Crystal record: Mo6Ge2P (P-62m)

This crystal was derived from V6Ge2P (P-62m; itself a constructed crystal) by replacing V by Mo.

How was it computed?
The geometry is from r2SCAN (our DFT code, 500 eV cutoff) under symmetry constraints. Single-point runs followed with the hybrid HSE06 (our DFT code). Values from PBEsol (our DFT code) and the machine-learned potential PET-OMat-S follow a separate relaxation.

Computing times, on virtual CPUs of a shared AMD EPYC server
Method | k-points | One run
r2SCAN (our DFT code) | 6×6×11 | 74 s on 1 CPU
r2SCAN (GPAW) | 6×6×11 | not given
PBEsol (our DFT code) | 6×6×11 | 54 s on 1 CPU
r2SCAN-L (VASP) | 6×6×11 | not given
HSE06 (our DFT code) | 6×6×10 | 96 s on 8 CPUs
PET-OMat-S | n/a | under 1 s on 1 CPU
PBEsol+DMFT (w2dynamics) | 14×8×8 | not given
One run is the wall time to compute the 9-atom cell from scratch, at fixed geometry with those k-points, plus any analysis of its bands, orbitals and charges, which differs between methods. DMFT's k-points and times are for primitive cells, which can have fewer atoms, and one run covers its bands and all the iterations of its loop.

The formation energy's elemental references include orthorhombic P. HSE06 tends to make a metal's bands too wide and its moments too large, so a GGA is often nearer to measurement. The density of states is a broadened average over interpolated bands, and can be 20% or more from the value at the Fermi level itself.

What does the calculation predict?
Property | r2SCAN | HSE06 | PBEsol | PET-OMat-S
Formation energy (eV/atom) | −0.172 | n/a | −0.241 | −0.185
Volume per atom (Å³) | 14.80 | n/a | 14.57 | 14.98
Bulk modulus (GPa) | n/a | n/a | n/a | 222
Density of states at E_F (states/eV per atom) | 0.71 | 0.52 | 0.81 | n/a

It has no band gap in r2SCAN, and the states at the Fermi level are mainly Mo d. It has none in HSE06 either. Dynamical mean-field theory (PBEsol+DMFT in w2dynamics; U = 3.2 eV and J = 0.53 eV on Mo d; a static U of 2 eV on P p) describes the paramagnet at 600 K. Such results depend on U and J, and some true Mott insulators stay metals. The paramagnet is a Fermi liquid. It has a mass enhancement of 1.1 and no large unscreened d moment.

What is known of its stability?
At 0 K, PBEsol finds it unstable, with imaginary vibration at the zone centre (down to 40i cm⁻¹).

Where are the atoms?
The crystal is hexagonal (P-62m). Its primitive cell in POSCAR format:
Mo6Ge2P
1.0
6.9291 0 0
-3.4645 6.0008 0
0 0 3.2044
P Mo Ge
1 6 2
Direct
0 0 0.5
0.255 0 0
0.745 0.745 0
0 0.255 0
0.6032 0 0.5
0.3968 0.3968 0.5
0 0.6032 0.5
0.3333 0.6667 0
0.6667 0.3333 0